Relaxed structures: P-6m2 GaSe(0001) on Fd-3m Si(111)

7 cells of GaSe(0001) on 7 of Si(111), with [5-1-40] along [2-31]; the film is strained by +2.1% and +2.1% in the plane and −1.2% along its normal. The learned potential PET-MAD placed the film on the substrate, for up to three pairs of terminations. DFT then relaxed up to 6 Å on each side of the interface, with the rest of the substrate held and the rest of the film rigid, and the same atoms of each slab alone.

The interface (56 Ga, 7 H, 56 Se and 112 Si atoms), relaxed in r2SCAN+rVV10:
231
Lattice="-1.9202 9.9774 0 -7.6806 -6.6516 0 0 0 69.12" pbc="T T F"
H -5.749 -3.32 6.832
H -7.669 0.006 6.832
H -3.829 0.006 6.832
H -9.589 3.332 6.832
H -5.749 3.332 6.832
H -1.909 3.332 6.832
H -3.829 6.657 6.832
Si -5.752 -3.322 8.325
Si -7.672 0.004 8.325
Si -3.832 0.004 8.325
Si -9.592 3.33 8.325
Si -5.752 3.33 8.325
Si -1.911 3.33 8.325
Si -3.832 6.655 8.325
Si -7.673 -2.215 9.081
Si -3.833 -2.215 9.081
Si -5.753 1.111 9.081
Si -1.913 1.111 9.081
Si -7.673 4.437 9.081
Si -3.833 4.437 9.081
Si -1.912 7.763 9.081
Si -7.671 -2.214 11.431
Si -3.831 -2.214 11.431
Si -5.751 1.112 11.431
Si -1.911 1.112 11.431
Si -7.671 4.438 11.431
Si -3.831 4.438 11.431
Si -1.911 7.764 11.431
Si -7.671 -4.431 12.21
Si -5.751 -1.106 12.21
Si -1.911 -1.106 12.21
Si -7.671 2.22 12.21
Si -3.831 2.22 12.21
Si -5.751 5.546 12.21
Si -1.91 5.546 12.21
Si -7.681 -4.434 14.557
Si -5.76 -1.109 14.557
Si -1.92 -1.109 14.557
Si -7.681 2.217 14.557
Si -3.84 2.217 14.557
Si -5.76 5.543 14.557
Si -1.92 5.543 14.557
Si -5.76 -3.326 15.341
Si -7.681 0 15.341
Si -3.84 0 15.341
Si 0 0 15.341
Si -5.76 3.326 15.341
Si -1.92 3.326 15.341
Si -3.84 6.652 15.341
Si -5.76 -3.326 17.692
Si -7.681 0 17.692
Si -3.84 0 17.692
Si 0 0 17.692
Si -5.76 3.326 17.692
Si -1.92 3.326 17.692
Si -3.84 6.652 17.692
Si -7.681 -2.217 18.476
Si -3.84 -2.217 18.476
Si -5.76 1.109 18.476
Si -1.92 1.109 18.476
Si -7.681 4.434 18.476
Si -3.84 4.434 18.476
Si -1.92 7.76 18.476
Si -7.681 -2.217 20.828
Si -3.84 -2.217 20.828
Si -5.76 1.109 20.828
Si -1.92 1.109 20.828
Si -7.681 4.434 20.828
Si -3.84 4.434 20.828
Si -1.92 7.76 20.828
Si -7.681 -4.434 21.612
Si -5.76 -1.109 21.612
Si -1.92 -1.109 21.612
Si -7.681 2.217 21.612
Si -3.84 2.217 21.612
Si -5.76 5.543 21.612
Si -1.92 5.543 21.612
Si -7.681 -4.434 23.964
Si -5.76 -1.109 23.964
Si -1.92 -1.109 23.964
Si -7.681 2.217 23.964
Si -3.84 2.217 23.964
Si -5.76 5.543 23.964
Si -1.92 5.543 23.964
Si -5.76 -3.326 24.747
Si -7.681 0 24.747
Si -3.84 0 24.747
Si 0 0 24.747
Si -5.76 3.326 24.747
Si -1.92 3.326 24.747
Si -3.84 6.652 24.747
Si -5.756 -3.324 27.101
Si -7.683 -0.001 27.108
Si -3.843 0.003 27.103
Si -5.775 3.327 27.108
Si -1.921 3.323 27.1
Si -3.84 6.632 27.109
Si -1.923 9.973 27.103
Si -7.678 -2.224 27.871
Si -3.827 -2.216 27.875
Si -5.762 1.112 27.888
Si -1.919 1.107 27.881
Si -7.698 4.444 27.891
Si -3.846 4.406 27.894
Si -1.926 7.754 27.882
Si -7.646 -2.161 30.226
Si -3.878 -2.226 30.228
Si -5.831 1.095 30.246
Si -1.883 7.721 30.237
Si -1.921 1.097 30.258
Si -7.658 4.403 30.255
Si -3.83 4.457 30.262
Si -7.667 -4.393 30.873
Si -1.905 -1.152 30.864
Si -3.882 2.196 30.898
Si -5.742 -1.089 31.043
Si -5.761 5.544 30.951
Si -1.895 5.519 31.011
Si -7.713 2.214 31.068
Se -7.511 0.033 33.541
Se -3.95 1.527 33.528
Se -8.015 -3.811 33.553
Se -2.884 9.049 33.563
Se -4.491 -2.364 33.67
Se -6.934 3.85 33.654
Se -3.397 5.3 33.661
Ga -6.68 -1.98 34.745
Ga -3.134 -0.609 34.744
Ga -6.18 1.761 34.734
Ga -2.566 3.244 34.729
Ga -7.208 -5.864 34.753
Ga -1.978 7.017 34.754
Ga -5.582 5.58 34.852
Ga -7.239 -5.808 37.2
Ga -6.69 -2.019 37.194
Ga -3.119 -0.586 37.199
Ga -6.135 1.784 37.189
Ga -2.575 3.208 37.193
Ga -5.594 5.589 37.246
Ga -2.029 7.016 37.197
Se -8.061 -3.756 38.324
Se -4.495 -2.331 38.324
Se -7.513 0.045 38.324
Se -3.947 1.47 38.324
Se -6.964 3.846 38.324
Se -3.398 5.271 38.324
Se -2.849 9.072 38.324
Se -7.24 -5.824 41.555
Se -6.692 -2.023 41.555
Se -3.126 -0.598 41.555
Se -6.143 1.778 41.555
Se -2.577 3.203 41.555
Se -5.595 5.579 41.555
Se -2.029 7.004 41.555
Ga -5.869 -4.082 42.677
Ga -5.32 -0.281 42.677
Ga -1.754 1.144 42.677
Ga -8.338 2.094 42.677
Ga -4.772 3.52 42.677
Ga -1.206 4.945 42.677
Ga -4.223 7.321 42.677
Ga -5.867 -4.083 45.111
Ga -5.319 -0.282 45.111
Ga -1.753 1.144 45.111
Ga -8.336 2.094 45.111
Ga -4.77 3.519 45.111
Ga -1.204 4.945 45.111
Ga -4.222 7.32 45.111
Se -7.24 -5.825 46.234
Se -6.691 -2.024 46.234
Se -3.125 -0.598 46.234
Se -6.143 1.777 46.234
Se -2.577 3.203 46.234
Se -5.594 5.578 46.234
Se -2.028 7.003 46.234
Se -8.06 -3.756 49.468
Se -4.495 -2.331 49.468
Se -7.512 0.045 49.468
Se -3.946 1.47 49.468
Se -6.963 3.846 49.468
Se -3.397 5.271 49.468
Se -2.849 9.072 49.468
Ga -7.238 -5.815 50.592
Ga -6.689 -2.014 50.592
Ga -3.123 -0.589 50.592
Ga -6.141 1.787 50.592
Ga -2.575 3.212 50.592
Ga -5.592 5.588 50.592
Ga -2.026 7.013 50.592
Ga -7.237 -5.815 53.028
Ga -6.689 -2.014 53.028
Ga -3.123 -0.589 53.028
Ga -6.14 1.787 53.028
Ga -2.574 3.212 53.028
Ga -5.592 5.588 53.028
Ga -2.026 7.013 53.028
Se -8.061 -3.756 54.153
Se -4.495 -2.331 54.153
Se -7.513 0.045 54.153
Se -3.947 1.47 54.153
Se -6.964 3.846 54.153
Se -3.398 5.271 54.153
Se -2.849 9.072 54.153
Se -7.24 -5.824 57.384
Se -6.692 -2.023 57.384
Se -3.126 -0.598 57.384
Se -6.143 1.778 57.384
Se -2.577 3.203 57.384
Se -5.595 5.579 57.384
Se -2.029 7.004 57.384
Ga -5.868 -4.082 58.509
Ga -5.32 -0.281 58.509
Ga -1.754 1.145 58.509
Ga -8.337 2.095 58.509
Ga -4.771 3.52 58.509
Ga -1.205 4.946 58.509
Ga -4.222 7.321 58.509
Ga -5.867 -4.084 60.953
Ga -5.318 -0.283 60.953
Ga -1.752 1.143 60.953
Ga -8.336 2.093 60.953
Ga -4.77 3.518 60.953
Ga -1.204 4.944 60.953
Ga -4.221 7.319 60.953
Se -7.239 -5.824 62.08
Se -6.69 -2.024 62.08
Se -3.124 -0.598 62.08
Se -6.142 1.777 62.08
Se -2.576 3.203 62.08
Se -5.593 5.578 62.08
Se -2.027 7.004 62.08

The strained slab of P-6m2 GaSe(0001) alone (56 Ga and 56 Se atoms), relaxed in r2SCAN+rVV10:
112
Lattice="-1.9202 9.9774 0 -7.6806 -6.6516 0 0 0 43.2" pbc="T T F"
Se -8.078 -3.764 7.377
Se -4.513 -2.338 7.375
Se -7.53 0.036 7.375
Se -3.963 1.462 7.374
Se -6.98 3.839 7.374
Se -3.414 5.264 7.376
Se -2.865 9.064 7.376
Ga -7.255 -5.824 8.502
Ga -6.709 -2.023 8.502
Ga -3.141 -0.597 8.501
Ga -6.159 1.777 8.5
Ga -2.593 3.203 8.501
Ga -5.61 5.579 8.502
Ga -2.045 7.004 8.503
Ga -7.253 -5.825 10.944
Ga -6.705 -2.023 10.943
Ga -3.139 -0.598 10.943
Ga -6.157 1.778 10.943
Ga -2.591 3.203 10.943
Ga -5.607 5.578 10.944
Ga -2.042 7.004 10.943
Se -8.076 -3.764 12.07
Se -4.51 -2.339 12.07
Se -7.527 0.037 12.07
Se -3.962 1.462 12.07
Se -6.979 3.838 12.07
Se -3.413 5.263 12.07
Se -2.864 9.064 12.07
Se -7.255 -5.832 15.301
Se -6.707 -2.031 15.301
Se -3.141 -0.606 15.301
Se -6.158 1.77 15.301
Se -2.592 3.195 15.301
Se -5.609 5.571 15.301
Se -2.043 6.996 15.301
Ga -5.884 -4.09 16.423
Ga -5.335 -0.289 16.423
Ga -1.769 1.137 16.423
Ga -8.352 2.087 16.423
Ga -4.787 3.512 16.423
Ga -1.22 4.937 16.423
Ga -4.238 7.313 16.423
Ga -5.882 -4.09 18.857
Ga -5.334 -0.289 18.857
Ga -1.768 1.136 18.857
Ga -8.351 2.086 18.857
Ga -4.785 3.512 18.857
Ga -1.219 4.937 18.857
Ga -4.237 7.313 18.857
Se -7.255 -5.832 19.98
Se -6.706 -2.031 19.98
Se -3.14 -0.606 19.98
Se -6.158 1.769 19.98
Se -2.592 3.195 19.98
Se -5.609 5.57 19.98
Se -2.043 6.996 19.98
Se -8.075 -3.764 23.214
Se -4.509 -2.338 23.214
Se -7.527 0.037 23.214
Se -3.961 1.462 23.214
Se -6.978 3.838 23.214
Se -3.412 5.263 23.214
Se -2.863 9.064 23.214
Ga -7.253 -5.823 24.338
Ga -6.704 -2.022 24.338
Ga -3.138 -0.596 24.338
Ga -6.156 1.779 24.338
Ga -2.59 3.205 24.338
Ga -5.607 5.58 24.338
Ga -2.041 7.005 24.338
Ga -7.252 -5.823 26.774
Ga -6.704 -2.022 26.774
Ga -3.138 -0.596 26.774
Ga -6.155 1.779 26.774
Ga -2.589 3.205 26.774
Ga -5.607 5.58 26.774
Ga -2.041 7.005 26.774
Se -8.076 -3.764 27.899
Se -4.51 -2.339 27.899
Se -7.527 0.037 27.899
Se -3.962 1.462 27.899
Se -6.979 3.838 27.899
Se -3.413 5.263 27.899
Se -2.864 9.064 27.899
Se -7.255 -5.832 31.13
Se -6.707 -2.031 31.13
Se -3.141 -0.606 31.13
Se -6.158 1.77 31.13
Se -2.592 3.195 31.13
Se -5.609 5.571 31.13
Se -2.043 6.996 31.13
Ga -5.883 -4.089 32.255
Ga -5.334 -0.288 32.255
Ga -1.768 1.137 32.255
Ga -8.352 2.087 32.255
Ga -4.786 3.513 32.255
Ga -1.22 4.938 32.255
Ga -4.237 7.313 32.255
Ga -5.882 -4.091 34.699
Ga -5.333 -0.29 34.699
Ga -1.767 1.135 34.699
Ga -8.351 2.085 34.699
Ga -4.785 3.51 34.699
Ga -1.219 4.936 34.699
Ga -4.236 7.311 34.699
Se -7.254 -5.832 35.826
Se -6.705 -2.031 35.826
Se -3.139 -0.606 35.826
Se -6.157 1.77 35.826
Se -2.591 3.195 35.826
Se -5.608 5.571 35.826
Se -2.042 6.996 35.826

The interface (56 Ga, 7 H, 56 Se and 112 Si atoms), relaxed in r2SCAN+rVV10:
231
Lattice="-1.9202 9.9774 0 -7.6806 -6.6516 0 0 0 69.12" pbc="T T F"
H -5.749 -3.32 6.83
H -7.669 0.006 6.83
H -3.829 0.006 6.83
H -9.589 3.332 6.83
H -5.749 3.332 6.83
H -1.909 3.332 6.83
H -3.829 6.657 6.83
Si -5.752 -3.322 8.324
Si -7.672 0.004 8.324
Si -3.832 0.004 8.324
Si -9.592 3.33 8.324
Si -5.752 3.33 8.324
Si -1.911 3.33 8.324
Si -3.832 6.655 8.324
Si -7.673 -2.215 9.08
Si -3.833 -2.215 9.08
Si -5.753 1.111 9.08
Si -1.913 1.111 9.08
Si -7.673 4.437 9.08
Si -3.833 4.437 9.08
Si -1.912 7.763 9.08
Si -7.671 -2.214 11.43
Si -3.831 -2.214 11.43
Si -5.751 1.112 11.43
Si -1.911 1.112 11.43
Si -7.671 4.438 11.43
Si -3.831 4.438 11.43
Si -1.911 7.764 11.43
Si -7.671 -4.431 12.209
Si -5.751 -1.106 12.209
Si -1.911 -1.106 12.209
Si -7.671 2.22 12.209
Si -3.831 2.22 12.209
Si -5.751 5.546 12.209
Si -1.91 5.546 12.209
Si -7.681 -4.434 14.556
Si -5.76 -1.109 14.556
Si -1.92 -1.109 14.556
Si -7.681 2.217 14.556
Si -3.84 2.217 14.556
Si -5.76 5.543 14.556
Si -1.92 5.543 14.556
Si -5.76 -3.326 15.34
Si -7.681 0 15.34
Si -3.84 0 15.34
Si 0 0 15.34
Si -5.76 3.326 15.34
Si -1.92 3.326 15.34
Si -3.84 6.652 15.34
Si -5.76 -3.326 17.691
Si -7.681 0 17.691
Si -3.84 0 17.691
Si 0 0 17.691
Si -5.76 3.326 17.691
Si -1.92 3.326 17.691
Si -3.84 6.652 17.691
Si -7.681 -2.217 18.475
Si -3.84 -2.217 18.475
Si -5.76 1.109 18.475
Si -1.92 1.109 18.475
Si -7.681 4.434 18.475
Si -3.84 4.434 18.475
Si -1.92 7.76 18.475
Si -7.681 -2.217 20.827
Si -3.84 -2.217 20.827
Si -5.76 1.109 20.827
Si -1.92 1.109 20.827
Si -7.681 4.434 20.827
Si -3.84 4.434 20.827
Si -1.92 7.76 20.827
Si -7.681 -4.434 21.611
Si -5.76 -1.109 21.611
Si -1.92 -1.109 21.611
Si -7.681 2.217 21.611
Si -3.84 2.217 21.611
Si -5.76 5.543 21.611
Si -1.92 5.543 21.611
Si -7.681 -4.434 23.962
Si -5.76 -1.109 23.962
Si -1.92 -1.109 23.962
Si -7.681 2.217 23.962
Si -3.84 2.217 23.962
Si -5.76 5.543 23.962
Si -1.92 5.543 23.962
Si -5.76 -3.326 24.746
Si -7.681 0 24.746
Si -3.84 0 24.746
Si 0 0 24.746
Si -5.76 3.326 24.746
Si -1.92 3.326 24.746
Si -3.84 6.652 24.746
Si -5.767 -3.324 27.101
Si -7.665 0.011 27.107
Si -3.827 0.005 27.1
Si -9.589 3.311 27.107
Si -5.769 3.329 27.105
Si -1.917 3.325 27.094
Si -3.831 6.641 27.105
Si -7.688 -2.206 27.872
Si -3.837 -2.219 27.851
Si -5.735 1.118 27.898
Si -1.896 1.11 27.87
Si -7.688 4.442 27.898
Si -3.841 4.416 27.879
Si -1.911 7.741 27.905
Si -7.636 -2.188 30.24
Si -3.813 -2.212 30.192
Si -1.891 1.063 30.232
Si -5.795 1.126 30.262
Si -7.647 4.395 30.259
Si -3.869 4.456 30.251
Si -1.869 7.815 30.269
Si -7.653 -4.422 30.886
Si -5.708 -1.094 30.935
Si -3.81 2.204 30.895
Si -1.921 5.564 30.894
Si -1.909 -1.14 30.979
Si -5.775 5.576 30.968
Si -7.657 2.229 31.155
Se -2.543 5.499 33.536
Se -7.275 -3.645 33.55
Se -3.727 -2.128 33.649
Se -6.731 0.207 33.605
Se -3.26 1.692 33.551
Se -6.162 4.055 33.569
Se -2.093 9.282 33.594
Ga -8.888 0.616 34.742
Ga -1.784 3.39 34.684
Ga -8.346 4.303 34.743
Ga -4.827 5.797 34.744
Ga -5.904 -1.832 34.778
Ga -2.351 -0.399 34.762
Ga -5.436 1.987 34.758
Ga -5.894 -1.819 37.202
Ga -2.336 -0.391 37.196
Ga -8.92 0.557 37.187
Ga -5.34 1.973 37.191
Ga -1.78 3.406 37.168
Ga -8.358 4.365 37.185
Ga -4.795 5.784 37.189
Se -7.267 -3.561 38.31
Se -3.701 -2.136 38.31
Se -6.718 0.24 38.31
Se -3.152 1.665 38.31
Se -6.17 4.041 38.31
Se -2.603 5.466 38.31
Se -2.055 9.267 38.31
Se -5.07 -3.868 41.544
Se -8.087 -1.492 41.544
Se -4.521 -0.067 41.544
Se -0.955 1.358 41.544
Se -7.539 2.308 41.544
Se -3.973 3.734 41.544
Se -3.424 7.535 41.544
Ga -7.265 -3.551 42.669
Ga -3.699 -2.126 42.669
Ga -6.716 0.25 42.669
Ga -3.15 1.675 42.669
Ga -6.168 4.051 42.669
Ga -2.602 5.476 42.669
Ga -2.053 9.277 42.669
Ga -7.264 -3.551 45.104
Ga -3.698 -2.126 45.104
Ga -6.716 0.25 45.104
Ga -3.15 1.675 45.104
Ga -6.167 4.051 45.104
Ga -2.601 5.476 45.104
Ga -2.052 9.277 45.104
Se -5.071 -3.868 46.229
Se -8.088 -1.492 46.229
Se -4.522 -0.067 46.229
Se -0.956 1.358 46.229
Se -7.539 2.308 46.229
Se -3.973 3.734 46.229
Se -3.425 7.535 46.229
Se -7.267 -3.56 49.46
Se -3.701 -2.135 49.46
Se -6.718 0.241 49.46
Se -3.152 1.666 49.46
Se -6.17 4.041 49.46
Se -2.604 5.467 49.46
Se -2.055 9.268 49.46
Ga -5.896 -1.818 50.583
Ga -2.33 -0.393 50.583
Ga -8.913 0.557 50.583
Ga -5.347 1.983 50.583
Ga -1.781 3.408 50.583
Ga -8.364 4.358 50.583
Ga -4.798 5.784 50.583
Ga -5.894 -1.819 53.017
Ga -2.328 -0.394 53.017
Ga -8.912 0.557 53.017
Ga -5.346 1.982 53.017
Ga -1.78 3.407 53.017
Ga -8.363 4.358 53.017
Ga -4.797 5.783 53.017
Se -7.267 -3.561 54.139
Se -3.701 -2.136 54.139
Se -6.718 0.24 54.139
Se -3.152 1.665 54.139
Se -6.17 4.041 54.139
Se -2.603 5.466 54.139
Se -2.055 9.267 54.139
Se -5.07 -3.868 57.373
Se -8.087 -1.492 57.373
Se -4.521 -0.067 57.373
Se -0.955 1.358 57.373
Se -7.539 2.308 57.373
Se -3.973 3.734 57.373
Se -3.424 7.535 57.373
Ga -7.264 -3.551 58.498
Ga -3.698 -2.125 58.498
Ga -6.715 0.25 58.498
Ga -3.149 1.676 58.498
Ga -6.166 4.051 58.498
Ga -2.6 5.477 58.498
Ga -2.052 9.277 58.498
Ga -7.263 -3.553 60.942
Ga -3.697 -2.128 60.942
Ga -6.714 0.248 60.942
Ga -3.148 1.673 60.942
Ga -6.166 4.048 60.942
Ga -2.6 5.474 60.942
Ga -2.051 9.275 60.942
Se -5.069 -3.869 62.069
Se -8.086 -1.493 62.069
Se -4.52 -0.068 62.069
Se -0.954 1.357 62.069
Se -7.538 2.308 62.069
Se -3.972 3.733 62.069
Se -3.423 7.534 62.069

The strained slab of P-6m2 GaSe(0001) alone (56 Ga and 56 Se atoms), relaxed in r2SCAN+rVV10:
112
Lattice="-1.9202 9.9774 0 -7.6806 -6.6516 0 0 0 43.2" pbc="T T F"
Se -7.255 -3.562 7.374
Se -3.689 -2.137 7.374
Se -6.707 0.239 7.374
Se -3.141 1.664 7.374
Se -6.158 4.04 7.374
Se -2.592 5.465 7.374
Se -2.044 9.266 7.374
Ga -5.885 -1.821 8.499
Ga -2.319 -0.396 8.499
Ga -8.902 0.555 8.499
Ga -5.337 1.98 8.499
Ga -1.77 3.405 8.499
Ga -8.354 4.356 8.499
Ga -4.788 5.781 8.499
Ga -5.883 -1.823 10.941
Ga -2.317 -0.397 10.941
Ga -8.9 0.553 10.941
Ga -5.334 1.978 10.941
Ga -1.768 3.404 10.941
Ga -8.352 4.354 10.941
Ga -4.786 5.779 10.941
Se -7.254 -3.563 12.067
Se -3.688 -2.138 12.067
Se -6.705 0.238 12.067
Se -3.139 1.663 12.067
Se -6.157 4.039 12.067
Se -2.591 5.464 12.067
Se -2.042 9.265 12.067
Se -5.057 -3.87 15.3
Se -8.074 -1.495 15.3
Se -4.508 -0.069 15.3
Se -0.942 1.356 15.3
Se -7.526 2.306 15.3
Se -3.96 3.732 15.3
Se -3.411 7.533 15.3
Ga -7.252 -3.554 16.425
Ga -3.686 -2.128 16.425
Ga -6.703 0.247 16.425
Ga -3.137 1.673 16.425
Ga -6.155 4.048 16.425
Ga -2.589 5.474 16.425
Ga -2.04 9.275 16.425
Ga -7.251 -3.554 18.861
Ga -3.686 -2.128 18.861
Ga -6.703 0.247 18.861
Ga -3.137 1.673 18.861
Ga -6.154 4.048 18.861
Ga -2.588 5.474 18.861
Ga -2.04 9.274 18.861
Se -5.058 -3.87 19.986
Se -8.075 -1.495 19.986
Se -4.509 -0.069 19.986
Se -0.943 1.356 19.986
Se -7.527 2.306 19.986
Se -3.961 3.731 19.986
Se -3.412 7.532 19.986
Se -7.254 -3.563 23.217
Se -3.688 -2.137 23.217
Se -6.706 0.238 23.217
Se -3.14 1.664 23.217
Se -6.157 4.039 23.217
Se -2.591 5.464 23.217
Se -2.042 9.265 23.217
Ga -5.883 -1.821 24.339
Ga -2.317 -0.395 24.339
Ga -8.9 0.555 24.339
Ga -5.334 1.98 24.339
Ga -1.768 3.406 24.339
Ga -8.351 4.356 24.339
Ga -4.785 5.781 24.339
Ga -5.881 -1.821 26.773
Ga -2.315 -0.396 26.773
Ga -8.899 0.554 26.773
Ga -5.333 1.98 26.773
Ga -1.767 3.405 26.773
Ga -8.35 4.355 26.773
Ga -4.784 5.781 26.773
Se -7.254 -3.563 27.896
Se -3.688 -2.138 27.896
Se -6.705 0.238 27.896
Se -3.139 1.663 27.896
Se -6.157 4.039 27.896
Se -2.591 5.464 27.896
Se -2.042 9.265 27.896
Se -5.057 -3.87 31.13
Se -8.074 -1.495 31.13
Se -4.508 -0.069 31.13
Se -0.942 1.356 31.13
Se -7.526 2.306 31.13
Se -3.96 3.732 31.13
Se -3.411 7.533 31.13
Ga -7.251 -3.553 32.254
Ga -3.685 -2.128 32.254
Ga -6.702 0.248 32.254
Ga -3.136 1.673 32.254
Ga -6.153 4.049 32.254
Ga -2.588 5.474 32.254
Ga -2.039 9.275 32.254
Ga -7.25 -3.556 34.699
Ga -3.684 -2.13 34.699
Ga -6.702 0.245 34.699
Ga -3.135 1.671 34.699
Ga -6.153 4.046 34.699
Ga -2.587 5.471 34.699
Ga -2.038 9.272 34.699
Se -5.056 -3.871 35.826
Se -8.073 -1.496 35.826
Se -4.507 -0.07 35.826
Se -0.941 1.355 35.826
Se -7.525 2.305 35.826
Se -3.959 3.731 35.826
Se -3.41 7.532 35.826
